Relaxed structures from a DFT study of the L12 Al3Sc(111) / 27.7 O atoms per nm² / L12 Al3Sc(111) junction

They can include metastable forms and reference structures, such as a clean host or a free molecule. Learned potentials proposed many of the starting structures, and made any amorphous part.

One of the parted halves (Al53O24Sc18), relaxed in r2SCAN with the first 24 atoms held:
95
Lattice="10.0101 0 0 -5.005 8.669 0 0 0 37" pbc="T T F"
Al 1.668 0 6.5
Sc 6.673 0 6.5
Al -0.834 1.445 6.5
Al 4.171 1.445 6.5
Sc 1.668 2.89 6.5
Al 6.673 2.89 6.5
Al -0.834 4.335 6.5
Al 4.171 4.335 6.5
Sc -3.337 5.779 6.5
Al 1.668 5.779 6.5
Al -0.834 7.224 6.5
Al 4.171 7.224 6.5
Sc 3.337 0 8.859
Al 8.342 0 8.859
Al 0.834 1.445 8.859
Al 5.839 1.445 8.859
Sc -1.668 2.89 8.859
Al 3.337 2.89 8.859
Al 0.834 4.335 8.859
Al 5.839 4.335 8.859
Al -1.668 5.779 8.859
Sc 3.337 5.779 8.859
Al -4.171 7.224 8.859
Al 0.834 7.224 8.859
Al 5.002 0 11.226
Al 2.513 1.432 11.23
Al 7.521 1.462 11.226
Al -0.007 2.895 11.221
Al -2.489 4.315 11.231
Al 2.517 4.354 11.231
Al 4.998 5.774 11.221
Al -2.492 7.237 11.23
Al 2.516 7.207 11.225
Sc 0.001 0 11.251
Sc 5.007 2.876 11.254
Sc 0.002 5.793 11.254
Sc 6.695 0 13.531
Sc 1.672 2.891 13.528
Sc -3.333 5.778 13.528
Al -0.858 4.3 13.614
Al 4.147 4.369 13.614
Al 1.705 0 13.663
Al 4.155 1.413 13.673
Al -0.856 1.5 13.656
Al 6.693 2.908 13.678
Al 1.688 5.761 13.678
Al 4.149 7.169 13.655
Al -0.851 7.256 13.673
Al 5.947 1.345 15.947
Al 0.997 1.442 15.926
Al 0.759 4.275 15.942
Al 5.765 4.393 15.942
Al -4.008 7.227 15.925
Al 0.942 7.323 15.948
Al 3.274 2.98 16.003
Al -1.731 5.689 16.003
Al 3.385 8.668 15.98
O 5.205 0 17.142
O 7.509 1.322 17.061
O 2.504 1.583 17.102
O 2.263 4.245 17.055
O 7.267 4.424 17.055
O -2.501 7.087 17.102
O 2.503 7.345 17.061
Sc -1.368 2.992 17.758
Sc 3.639 5.677 17.758
Sc 3.421 0.002 18.281
Sc 6.741 0.001 18.63
Sc 2.045 2.899 18.813
Sc -2.96 5.773 18.813
O 0.06 2.168 19.055
O 3.738 4.123 19.13
O -1.267 4.548 19.129
O 5.065 6.502 19.057
O 3.019 1.461 19.732
O 7.444 1.685 19.726
O 2.438 6.988 19.727
O -1.987 7.211 19.732
O 5.129 0.002 19.819
Al -0.865 1.548 20.402
O 1.396 4.046 20.434
O 6.402 4.627 20.435
Al 4.139 7.123 20.402
Al -0.341 4.345 20.576
Al 4.665 4.328 20.577
Al 6.962 3.012 20.804
Al 1.956 5.66 20.805
Al 4.269 1.229 20.935
Al -0.737 7.444 20.935
O 9.41 0.002 21.025
O 5.201 2.691 21.264
O 0.195 5.982 21.264
O -1.31 3.057 21.405
O 3.695 5.615 21.406
O 3.996 0.002 22.101

One of the parted halves (Al37Sc12), relaxed in r2SCAN with the first 24 atoms held:
49
Lattice="10.0101 0 0 -5.005 8.669 0 0 0 37" pbc="T T F"
Al 1.666 0 28.018
Sc 6.671 0 28.018
Al 4.168 1.445 28.018
Al 9.173 1.445 28.018
Sc 1.666 2.89 28.018
Al 6.671 2.89 28.018
Al -0.837 4.334 28.018
Al 4.168 4.334 28.018
Al 1.666 5.779 28.018
Sc 6.671 5.779 28.018
Al -0.837 7.224 28.018
Al 4.168 7.224 28.018
Sc 3.334 0 30.377
Al 8.339 0 30.377
Al 0.832 1.445 30.377
Al 5.837 1.445 30.377
Al 3.334 2.89 30.377
Sc 8.339 2.89 30.377
Al 0.832 4.334 30.377
Al 5.837 4.334 30.377
Al -1.671 5.779 30.377
Sc 3.334 5.779 30.377
Al 0.832 7.224 30.377
Al 5.837 7.224 30.377
Al 0.002 0.001 21.701
Al 5.756 1.457 23.176
Al 3.384 2.952 23.179
Al 5.865 4.259 23.179
Al 0.86 4.41 23.178
Al -1.621 5.717 23.18
Al 0.751 7.212 23.177
Sc 3.248 0 23.255
Al 8.014 0 23.294
Al 0.995 1.73 23.297
Sc 8.382 2.816 23.255
Sc 3.377 5.853 23.255
Al 5.999 6.939 23.296
Al 5.012 0 25.596
Sc 10.006 0 25.56
Al 7.482 1.439 25.631
Al 2.505 1.466 25.631
Al 0.01 2.906 25.634
Al 2.492 4.323 25.592
Al 7.497 4.346 25.592
Al 5.015 5.764 25.634
Al -2.5 7.203 25.631
Al 2.478 7.23 25.631
Sc 5.002 2.889 25.713
Sc -0.003 5.78 25.713

One of the parted halves (Al37Sc12), relaxed in r2SCAN with the first 24 atoms held:
49
Lattice="10.0101 0 0 -5.005 8.669 0 0 0 37" pbc="T T F"
Al 1.668 0 6.5
Sc 6.673 0 6.5
Al -0.834 1.445 6.5
Al 4.171 1.445 6.5
Sc 1.668 2.89 6.5
Al 6.673 2.89 6.5
Al -0.834 4.335 6.5
Al 4.171 4.335 6.5
Sc -3.337 5.779 6.5
Al 1.668 5.779 6.5
Al -0.834 7.224 6.5
Al 4.171 7.224 6.5
Sc 3.337 0 8.859
Al 8.342 0 8.859
Al 0.834 1.445 8.859
Al 5.839 1.445 8.859
Sc -1.668 2.89 8.859
Al 3.337 2.89 8.859
Al 0.834 4.335 8.859
Al 5.839 4.335 8.859
Al -1.668 5.779 8.859
Sc 3.337 5.779 8.859
Al -4.171 7.224 8.859
Al 0.834 7.224 8.859
Al 2.525 1.438 11.245
Al 7.502 1.466 11.246
Al -0.013 2.905 11.243
Sc 5.006 2.889 11.165
Sc 0.001 5.78 11.165
Al 4.992 5.764 11.242
Al -2.48 7.231 11.245
Al 2.497 7.203 11.245
Sc 0.001 0 11.317
Al 4.995 0 11.281
Al -2.494 4.323 11.285
Al 2.511 4.346 11.285
Al 1.993 0 13.583
Sc 6.758 0 13.62
Al -0.998 1.73 13.582
Sc 1.625 2.816 13.62
Sc -3.38 5.853 13.62
Al 4.007 6.939 13.582
Al 4.25 1.456 13.7
Al 6.623 2.952 13.697
Al 4.141 4.259 13.698
Al -0.864 4.41 13.699
Al 1.618 5.717 13.697
Al -0.755 7.212 13.7
Al 10.006 -0.001 15.177

One of the parted halves (Al53O24Sc18), relaxed in r2SCAN with the first 24 atoms held:
95
Lattice="10.0101 0 0 -5.005 8.669 0 0 0 37" pbc="T T F"
Al 1.666 0 28.018
Sc 6.671 0 28.018
Al 4.168 1.445 28.018
Al 9.173 1.445 28.018
Sc 1.666 2.89 28.018
Al 6.671 2.89 28.018
Al -0.837 4.334 28.018
Al 4.168 4.334 28.018
Al 1.666 5.779 28.018
Sc 6.671 5.779 28.018
Al -0.837 7.224 28.018
Al 4.168 7.224 28.018
Sc 3.334 0 30.377
Al 8.339 0 30.377
Al 0.832 1.445 30.377
Al 5.837 1.445 30.377
Al 3.334 2.89 30.377
Sc 8.339 2.89 30.377
Al 0.832 4.334 30.377
Al 5.837 4.334 30.377
Al -1.671 5.779 30.377
Sc 3.334 5.779 30.377
Al 0.832 7.224 30.377
Al 5.837 7.224 30.377
O -0.438 4.599 15.111
O 2.331 3.334 15.217
O -3.241 5.879 15.178
O 1.582 8.479 15.467
O 4.653 8.264 15.556
Al -1.593 5.576 15.84
O 5.372 2.978 15.86
Al 0.999 4.133 15.943
Al 6.082 4.513 16.139
Al 5.774 7.137 16.127
Al 8.205 0.045 16.316
Al 3.556 2.825 16.252
Al 5.81 1.233 16.403
Al 0.852 7.209 16.492
O 3.936 1.155 16.594
O -0.87 6.945 16.592
O 1.67 5.688 16.679
O 7.589 1.651 16.894
O 5.045 5.657 16.986
O -2.473 4.565 17.224
O 0.41 3.221 17.42
O -3.25 7.548 17.513
O 0.639 8.542 17.721
O 3.246 3.64 17.817
O 3.081 7.738 17.837
Sc 3.257 5.704 18.019
Sc -1.483 8.457 18.02
Sc -1.439 2.932 18.126
Sc -3.394 5.892 18.753
Sc 1.73 3.014 18.98
Sc 1.799 8.468 19.31
O 2.526 1.215 19.598
O 4.812 5.78 19.724
O 7.621 1.595 19.808
O -0.117 2.787 19.906
O -2.351 7.215 19.885
O 4.839 0.034 20.01
O 4.997 8.601 20.339
Al 3.999 1.444 20.85
Al 1.729 5.729 20.79
Al -3.225 8.616 20.764
Al 9.129 1.472 20.914
Al 6.822 3.016 20.865
Al -0.764 4.256 20.938
Al 4.301 4.281 20.858
Al 4.211 7.04 20.953
Al -0.818 7.234 20.954
Al 5.838 1.432 23.187
Al 3.292 2.895 23.206
Al 0.857 4.339 23.19
Al 5.853 4.362 23.207
Al -1.712 5.789 23.24
Al 0.834 7.251 23.222
Sc 3.291 0.019 23.329
Al 8.291 0.008 23.277
Al 0.84 1.481 23.27
Sc -1.66 2.887 23.344
Sc 3.35 5.782 23.301
Al -4.165 7.214 23.275
Al 7.491 1.428 25.641
Al 0.016 2.892 25.649
Sc 5.006 2.885 25.628
Al 2.504 4.335 25.644
Sc -0.005 5.778 25.627
Al 5.022 5.78 25.63
Al 2.495 7.226 25.644
Al 0.005 8.666 25.642
Sc -0.004 0.006 25.653
Al 2.497 1.457 25.651
Al -2.504 4.337 25.658
Al -2.51 7.217 25.651

One of the parted halves (Al37OSc12), relaxed in r2SCAN with the first 24 atoms held:
50
Lattice="10.0101 0 0 -5.005 8.669 0 0 0 37" pbc="T T F"
Al 1.668 0 6.5
Sc 6.673 0 6.5
Al -0.834 1.445 6.5
Al 4.171 1.445 6.5
Sc 1.668 2.89 6.5
Al 6.673 2.89 6.5
Al -0.834 4.335 6.5
Al 4.171 4.335 6.5
Sc -3.337 5.779 6.5
Al 1.668 5.779 6.5
Al -0.834 7.224 6.5
Al 4.171 7.224 6.5
Sc 3.337 0 8.859
Al 8.342 0 8.859
Al 0.834 1.445 8.859
Al 5.839 1.445 8.859
Sc -1.668 2.89 8.859
Al 3.337 2.89 8.859
Al 0.834 4.335 8.859
Al 5.839 4.335 8.859
Al -1.668 5.779 8.859
Sc 3.337 5.779 8.859
Al -4.171 7.224 8.859
Al 0.834 7.224 8.859
Al 7.514 1.463 11.242
Sc 5.027 2.886 11.174
Sc -0.012 5.801 11.164
Al 4.994 5.76 11.223
Al -2.493 7.228 11.229
Al 2.493 7.192 11.246
Al 5.001 0.004 11.254
Al 2.529 1.451 11.281
Al -0.003 2.909 11.26
Al -2.483 4.332 11.27
Al 2.518 4.334 11.33
Sc 4.987 8.65 11.312
Al -3.089 8.622 13.504
Sc 6.754 0.007 13.6
Al -0.984 1.71 13.595
Al 6.684 2.947 13.619
Al 1.572 5.759 13.645
Sc 6.624 5.834 13.597
Al 3.993 6.906 13.64
Sc 1.663 2.815 13.732
Al -0.872 4.407 13.689
Al -0.778 7.251 13.715
Al 4.264 1.411 13.775
Al 4.204 4.267 13.757
O 3.488 2.837 14.623
Al 5.006 8.664 15.206

One of the parted halves (Al53O23Sc18), relaxed in r2SCAN with the first 24 atoms held:
94
Lattice="10.0101 0 0 -5.005 8.669 0 0 0 37" pbc="T T F"
Al 1.666 0 28.018
Sc 6.671 0 28.018
Al 4.168 1.445 28.018
Al 9.173 1.445 28.018
Sc 1.666 2.89 28.018
Al 6.671 2.89 28.018
Al -0.837 4.334 28.018
Al 4.168 4.334 28.018
Al 1.666 5.779 28.018
Sc 6.671 5.779 28.018
Al -0.837 7.224 28.018
Al 4.168 7.224 28.018
Sc 3.334 0 30.377
Al 8.339 0 30.377
Al 0.832 1.445 30.377
Al 5.837 1.445 30.377
Al 3.334 2.89 30.377
Sc 8.339 2.89 30.377
Al 0.832 4.334 30.377
Al 5.837 4.334 30.377
Al -1.671 5.779 30.377
Sc 3.334 5.779 30.377
Al 0.832 7.224 30.377
Al 5.837 7.224 30.377
O -0.591 4.628 15.207
O -3.412 5.996 15.206
O 2.173 3.351 15.341
O 5.219 3.117 15.745
O 4.343 8.307 15.717
Al -1.742 5.671 15.848
O 1.282 8.507 15.9
Al 0.839 4.174 16.064
Al 5.932 4.623 16.149
Al 5.527 7.189 16.173
Al 5.723 1.474 16.34
Al 3.45 2.918 16.347
Al 7.959 0.085 16.589
O -1.079 7.075 16.573
O 4.004 1.284 16.791
O 1.452 5.697 16.9
O 7.393 1.767 16.971
O 4.835 5.699 16.992
Al 0.622 7.228 16.977
O -2.635 4.641 17.24
O 0.292 3.215 17.511
O -3.513 7.605 17.556
O 3.152 3.708 17.901
Sc -1.781 8.499 17.994
O 2.748 7.797 18.073
Sc -1.555 2.999 18.233
Sc 3.112 5.753 18.157
O 0.149 8.072 18.508
Sc 6.52 5.912 18.788
Sc 1.655 3.059 19.071
O 2.573 1.254 19.588
O 7.65 1.558 19.797
O 4.745 5.819 19.76
O -2.352 7.272 19.811
Sc 1.611 8.442 19.754
O -0.177 2.828 19.98
O -4.94 8.624 20.35
Al -3.159 8.659 20.782
Al 9.125 1.442 20.925
Al 4.026 1.659 20.883
Al 6.668 2.843 20.868
Al 4.181 4.382 20.942
Al 1.694 5.695 20.897
Al -0.929 4.222 21.008
Al -0.929 6.909 20.955
Al 4.189 7.111 20.991
Sc 3.34 0.005 23.248
Al 5.854 1.419 23.176
Al 3.282 2.901 23.216
Al 0.843 4.306 23.205
Al 5.835 4.349 23.199
Al 0.847 7.247 23.182
Al 8.294 0.009 23.258
Al 0.847 1.469 23.289
Al -1.74 5.755 23.262
Al -4.15 7.213 23.281
Sc 8.321 2.853 23.375
Sc 3.346 5.805 23.354
Al 2.501 1.449 25.626
Sc 5.008 2.887 25.632
Sc -0.003 5.774 25.622
Al 5.023 5.782 25.647
Al -2.506 7.224 25.636
Al -0.009 8.662 25.633
Sc 9.998 0.002 25.651
Al 7.486 1.423 25.653
Al 0.008 2.884 25.663
Al 2.502 4.336 25.664
Al 7.505 4.33 25.672
Al 2.49 7.232 25.655

One of the parted halves (Al53O24Sc18), relaxed in r2SCAN with the first 24 atoms held:
95
Lattice="10.0101 0 0 -5.005 8.669 0 0 0 37" pbc="T T F"
Al 1.668 0 6.5
Sc 6.673 0 6.5
Al -0.834 1.445 6.5
Al 4.171 1.445 6.5
Sc 1.668 2.89 6.5
Al 6.673 2.89 6.5
Al -0.834 4.335 6.5
Al 4.171 4.335 6.5
Sc -3.337 5.779 6.5
Al 1.668 5.779 6.5
Al -0.834 7.224 6.5
Al 4.171 7.224 6.5
Sc 3.337 0 8.859
Al 8.342 0 8.859
Al 0.834 1.445 8.859
Al 5.839 1.445 8.859
Sc -1.668 2.89 8.859
Al 3.337 2.89 8.859
Al 0.834 4.335 8.859
Al 5.839 4.335 8.859
Al -1.668 5.779 8.859
Sc 3.337 5.779 8.859
Al -4.171 7.224 8.859
Al 0.834 7.224 8.859
Al 2.509 1.431 11.235
Al 7.508 1.451 11.245
Al -0.013 2.889 11.232
Sc 5.002 2.889 11.217
Al 2.508 4.349 11.232
Al 7.514 4.317 11.227
Sc -0.002 5.778 11.223
Al 4.993 5.78 11.226
Al -2.495 7.237 11.231
Al 2.505 7.215 11.247
Al -0.01 8.667 11.24
Sc 10.008 0 11.262
Al 4.162 1.422 13.612
Sc 1.671 2.907 13.578
Al 6.684 2.884 13.605
Al -0.845 4.316 13.606
Al 4.164 4.354 13.592
Al 1.685 5.784 13.621
Sc 6.684 5.757 13.557
Al -0.844 7.242 13.613
Sc 1.656 8.665 13.629
Al 9.145 1.489 13.665
Al 4.148 7.184 13.664
Al -3.292 8.667 13.652
Al 0.824 1.509 15.94
Al 3.255 2.895 15.942
Al 5.84 7.175 15.928
Al 8.325 0.036 16.002
Al 5.924 1.377 16.05
Al 0.88 4.261 15.993
Al 5.893 4.399 15.99
Al -1.749 5.736 15.97
Al 0.933 7.308 16.07
O 4.995 2.886 16.601
O 0.009 5.786 16.617
O 5.14 5.789 17.018
O -2.582 7.101 16.991
O 7.449 1.38 17.145
O 2.443 1.578 17.05
O 0.16 2.914 17.137
O 2.469 4.219 17.087
O 7.425 4.424 17.074
O 5.185 0.01 17.208
O 2.468 7.347 17.201
Sc -1.696 8.634 17.928
Sc 3.433 5.73 18.096
Sc -1.61 2.949 18.25
Sc 1.721 2.866 18.634
Sc -3.259 5.794 18.705
Sc 6.9 0.078 18.773
O -1.944 7.246 19.495
O -2.017 4.501 19.636
O 4.927 5.238 19.558
O 2.573 1.185 19.691
O 7.951 1.461 19.704
O 0.08 2.953 19.794
O 2.488 4.46 19.776
O 2.863 7.152 19.893
O 5.232 0.104 20.082
Al 4.635 7.108 20.585
Al -3.227 8.351 20.58
Al -0.685 7.365 20.702
Al 4.007 1.223 20.841
Al 4.069 4.372 20.84
Al -0.808 1.755 20.921
Al -0.778 4.234 20.862
Al 2.058 5.839 20.908
O 0.222 5.866 20.956
O 0.092 0.249 21.155
O 4.439 2.782 21.284
O -1.725 8.457 21.707

One of the parted halves (Al37Sc12), relaxed in r2SCAN with the first 24 atoms held:
49
Lattice="10.0101 0 0 -5.005 8.669 0 0 0 37" pbc="T T F"
Al 1.666 0 28.018
Sc 6.671 0 28.018
Al 4.168 1.445 28.018
Al 9.173 1.445 28.018
Sc 1.666 2.89 28.018
Al 6.671 2.89 28.018
Al -0.837 4.334 28.018
Al 4.168 4.334 28.018
Al 1.666 5.779 28.018
Sc 6.671 5.779 28.018
Al -0.837 7.224 28.018
Al 4.168 7.224 28.018
Sc 3.334 0 30.377
Al 8.339 0 30.377
Al 0.832 1.445 30.377
Al 5.837 1.445 30.377
Al 3.334 2.89 30.377
Sc 8.339 2.89 30.377
Al 0.832 4.334 30.377
Al 5.837 4.334 30.377
Al -1.671 5.779 30.377
Sc 3.334 5.779 30.377
Al 0.832 7.224 30.377
Al 5.837 7.224 30.377
Al 5.006 2.888 21.702
Al 0.751 1.432 23.177
Al 0.75 4.347 23.177
Al -1.622 5.841 23.181
Al 0.86 7.147 23.18
Al -4.145 7.3 23.18
Al 3.384 8.606 23.18
Sc 3.376 0.074 23.257
Al 6.001 1.157 23.295
Al 3.006 2.89 23.294
Sc 8.253 2.889 23.256
Al 6 4.621 23.294
Sc 3.376 5.705 23.257
Al 7.51 1.423 25.631
Al 2.477 1.451 25.632
Al 0.007 2.89 25.596
Sc 5.001 2.889 25.559
Al 2.477 4.329 25.632
Al -2.5 4.356 25.631
Al 5.016 5.795 25.634
Al -2.513 7.213 25.593
Al 2.492 7.235 25.592
Al 0.011 8.653 25.634
Sc 10.007 0.001 25.713
Sc -0.004 5.778 25.713

One of the parted halves (Al37Sc12), relaxed in r2SCAN with the first 24 atoms held:
49
Lattice="10.0101 0 0 -5.005 8.669 0 0 0 37" pbc="T T F"
Al 1.668 0 6.5
Sc 6.673 0 6.5
Al -0.834 1.445 6.5
Al 4.171 1.445 6.5
Sc 1.668 2.89 6.5
Al 6.673 2.89 6.5
Al -0.834 4.335 6.5
Al 4.171 4.335 6.5
Sc -3.337 5.779 6.5
Al 1.668 5.779 6.5
Al -0.834 7.224 6.5
Al 4.171 7.224 6.5
Sc 3.337 0 8.859
Al 8.342 0 8.859
Al 0.834 1.445 8.859
Al 5.839 1.445 8.859
Sc -1.668 2.89 8.859
Al 3.337 2.89 8.859
Al 0.834 4.335 8.859
Al 5.839 4.335 8.859
Al -1.668 5.779 8.859
Sc 3.337 5.779 8.859
Al -4.171 7.224 8.859
Al 0.834 7.224 8.859
Al 4.992 0.016 11.243
Al -0.013 2.874 11.243
Sc 5.005 2.89 11.165
Al 2.525 4.341 11.245
Al 7.502 4.313 11.246
Al -2.508 7.245 11.246
Al 2.525 7.218 11.246
Sc -5.005 8.668 11.165
Al 2.51 1.434 11.285
Al 7.515 1.456 11.285
Sc 0.001 5.779 11.317
Al 4.996 5.779 11.281
Sc 1.625 2.964 13.62
Al -0.997 4.05 13.582
Sc -3.251 5.779 13.621
Al 1.993 5.779 13.583
Al -0.998 7.509 13.582
Sc 1.625 8.595 13.621
Al 1.618 0.062 13.697
Al 9.147 1.369 13.699
Al 4.141 1.52 13.699
Al 6.623 2.827 13.697
Al 4.251 4.322 13.7
Al 4.251 7.236 13.701
Al -0.004 5.779 15.178

One of the parted halves (Al53O24Sc18), relaxed in r2SCAN with the first 24 atoms held:
95
Lattice="10.0101 0 0 -5.005 8.669 0 0 0 37" pbc="T T F"
Al 1.666 0 28.018
Sc 6.671 0 28.018
Al 4.168 1.445 28.018
Al 9.173 1.445 28.018
Sc 1.666 2.89 28.018
Al 6.671 2.89 28.018
Al -0.837 4.334 28.018
Al 4.168 4.334 28.018
Al 1.666 5.779 28.018
Sc 6.671 5.779 28.018
Al -0.837 7.224 28.018
Al 4.168 7.224 28.018
Sc 3.334 0 30.377
Al 8.339 0 30.377
Al 0.832 1.445 30.377
Al 5.837 1.445 30.377
Al 3.334 2.89 30.377
Sc 8.339 2.89 30.377
Al 0.832 4.334 30.377
Al 5.837 4.334 30.377
Al -1.671 5.779 30.377
Sc 3.334 5.779 30.377
Al 0.832 7.224 30.377
Al 5.837 7.224 30.377
O 6.208 5.759 14.803
O 6.772 0.275 15.298
O 1.101 5.787 15.546
O 5.064 2.955 15.694
O 5.015 8.537 15.665
Al 5.931 4.493 15.931
Al 5.907 7.026 15.924
Al 1.148 4.17 16.102
Al 1.284 7.374 16.065
Al 8.356 0.403 16.258
Al 3.365 2.522 16.315
Al 5.755 1.37 16.45
Al 0.71 1.479 16.373
O 2.742 4.037 17.129
O 5.074 5.764 17.057
O -2.851 7.341 17.135
O 7.173 4.245 17.158
O 2.767 7.53 17.167
O 0.179 8.181 17.197
O 0.145 3.815 17.516
Sc 3.317 0.005 18.029
Sc -1.637 2.942 18.051
Sc 3.403 5.77 18.161
Sc -3.298 5.779 18.544
Sc 1.571 2.953 18.803
Sc 1.638 8.657 18.802
O 2.585 1.333 19.698
O 7.599 1.555 19.744
O 4.916 5.777 19.713
O -2.398 7.299 19.74
O 4.887 0.022 19.81
O -2.394 4.263 19.76
O 2.594 4.476 19.781
O 2.59 7.093 19.787
O -0.113 2.846 19.907
O 5.021 2.908 20.264
O 0.034 5.784 20.292
O 5.018 8.643 20.272
Al 4.112 1.392 20.803
Al 6.788 2.919 20.782
Al -0.879 4.272 20.839
Al 4.163 4.428 20.84
Al 4.166 7.122 20.842
Al -0.88 7.297 20.817
Al -3.221 8.647 20.765
Al 9.116 1.48 20.851
Al 1.782 5.784 20.868
Sc 3.328 0.006 23.249
Al 3.308 2.889 23.245
Al 8.315 0.002 23.256
Al 5.842 1.428 23.254
Al 0.838 1.465 23.262
Sc 8.327 2.889 23.274
Al 0.84 4.315 23.27
Al 5.854 4.353 23.256
Al -1.689 5.782 23.261
Sc 3.348 5.779 23.266
Al -4.155 7.21 23.254
Al 0.841 7.247 23.264
Al 5.009 0.002 25.63
Al 7.497 1.434 25.632
Al 2.493 1.455 25.628
Al 0.005 2.889 25.637
Al 2.495 4.324 25.633
Al 7.5 4.344 25.635
Al 5.015 5.78 25.633
Al -2.508 7.218 25.63
Al 2.495 7.234 25.634
Sc 10.006 -0.001 25.659
Sc 5.001 2.891 25.655
Sc -0.002 5.78 25.662

One of the parted halves (Al52O24Sc18), relaxed in r2SCAN with the first 24 atoms held:
94
Lattice="10.0101 0 0 -5.005 8.669 0 0 0 37" pbc="T T F"
Al 1.668 0 6.5
Sc 6.673 0 6.5
Al -0.834 1.445 6.5
Al 4.171 1.445 6.5
Sc 1.668 2.89 6.5
Al 6.673 2.89 6.5
Al -0.834 4.335 6.5
Al 4.171 4.335 6.5
Sc -3.337 5.779 6.5
Al 1.668 5.779 6.5
Al -0.834 7.224 6.5
Al 4.171 7.224 6.5
Sc 3.337 0 8.859
Al 8.342 0 8.859
Al 0.834 1.445 8.859
Al 5.839 1.445 8.859
Sc -1.668 2.89 8.859
Al 3.337 2.89 8.859
Al 0.834 4.335 8.859
Al 5.839 4.335 8.859
Al -1.668 5.779 8.859
Sc 3.337 5.779 8.859
Al -4.171 7.224 8.859
Al 0.834 7.224 8.859
Sc -0.001 0.002 11.222
Al 4.997 0 11.243
Al 2.508 1.434 11.239
Al 7.511 1.454 11.243
Al -0.011 2.89 11.235
Sc 5.003 2.89 11.221
Al 2.506 4.346 11.239
Al 7.512 4.324 11.242
Sc 0 5.78 11.224
Al 4.995 5.781 11.239
Al -2.497 7.234 11.243
Al 2.506 7.217 11.243
Sc 6.678 0.003 13.626
Al 4.161 1.426 13.609
Al 9.16 1.464 13.623
Sc 1.662 2.891 13.602
Al 6.696 2.887 13.618
Al -0.849 4.322 13.622
Al 4.154 4.354 13.612
Sc -3.334 5.778 13.611
Al 1.69 5.78 13.622
Al -0.839 7.243 13.626
Al 4.166 7.209 13.62
Al -3.315 8.668 13.612
Al 5.865 1.344 16.042
Al 0.903 1.468 15.97
Al 3.258 2.868 16.002
Al 0.883 4.234 16.011
Al 5.847 4.416 15.976
Al -1.785 5.822 16.032
Al -4.111 7.147 16.028
Al 0.853 7.274 16.022
Al 3.231 8.632 16.05
O 5.011 2.887 16.622
O -0.011 5.739 16.641
O 4.99 8.666 16.635
O 2.477 1.513 17.048
O 0.11 2.84 17.115
O 2.428 4.166 17.11
O 7.412 4.416 17.127
O 5.087 5.785 17.066
O 2.43 7.305 17.104
O 0.097 8.66 17.1
O 7.42 1.303 17.201
Sc 8.325 2.864 18.044
Sc 3.279 5.699 18.225
Sc -1.715 8.58 18.199
Sc 1.664 2.718 18.668
Sc 6.492 5.653 18.691
Sc 1.538 8.468 18.758
O 2.266 1.084 19.605
O 4.78 5.403 19.639
O 2.204 6.835 19.648
O -0.213 8.207 19.645
O -2.609 7.144 19.707
O -0.193 2.804 19.779
O 7.528 4.126 19.793
O 2.452 4.21 19.774
O 7.455 1.378 20.003
Al 9.076 1.479 20.834
Al 6.743 2.83 20.849
Al -0.984 4.072 20.826
Al 1.764 5.601 20.803
Al -3.226 8.559 20.825
Al 4.008 4.409 20.908
O -0.09 5.601 20.943
Al -1.076 7.259 20.852
O 0.124 0.222 21.186
O 5.135 3.133 21.221
O 2.946 5.255 21.996

One of the parted halves (Al38Sc12), relaxed in r2SCAN with the first 24 atoms held:
50
Lattice="10.0101 0 0 -5.005 8.669 0 0 0 37" pbc="T T F"
Al 1.666 0 28.018
Sc 6.671 0 28.018
Al 4.168 1.445 28.018
Al 9.173 1.445 28.018
Sc 1.666 2.89 28.018
Al 6.671 2.89 28.018
Al -0.837 4.334 28.018
Al 4.168 4.334 28.018
Al 1.666 5.779 28.018
Sc 6.671 5.779 28.018
Al -0.837 7.224 28.018
Al 4.168 7.224 28.018
Sc 3.334 0 30.377
Al 8.339 0 30.377
Al 0.832 1.445 30.377
Al 5.837 1.445 30.377
Al 3.334 2.89 30.377
Sc 8.339 2.89 30.377
Al 0.832 4.334 30.377
Al 5.837 4.334 30.377
Al -1.671 5.779 30.377
Sc 3.334 5.779 30.377
Al 0.832 7.224 30.377
Al 5.837 7.224 30.377
Al 0.002 0.001 21.477
Al 5.008 2.893 21.476
Sc 3.301 0.053 23.22
Sc 8.306 2.838 23.221
Al 0.802 4.381 23.208
Al -1.619 5.78 23.213
Sc 3.393 5.78 23.221
Al 0.803 7.179 23.208
Al 5.871 1.274 23.298
Al 0.867 1.618 23.3
Al 3.172 2.943 23.299
Al 5.962 4.452 23.306
Al -4.047 7.106 23.303
Al 3.17 8.617 23.3
Sc 10.008 0.001 25.618
Al 7.497 1.432 25.634
Al 2.493 1.458 25.634
Al -0.002 2.907 25.619
Sc 5.002 2.888 25.618
Al -2.493 4.343 25.619
Al 2.484 4.341 25.617
Al 5.013 5.779 25.635
Al -2.492 7.216 25.617
Al 2.485 7.217 25.617
Al -0.002 8.652 25.618
Sc -0.003 5.78 25.73
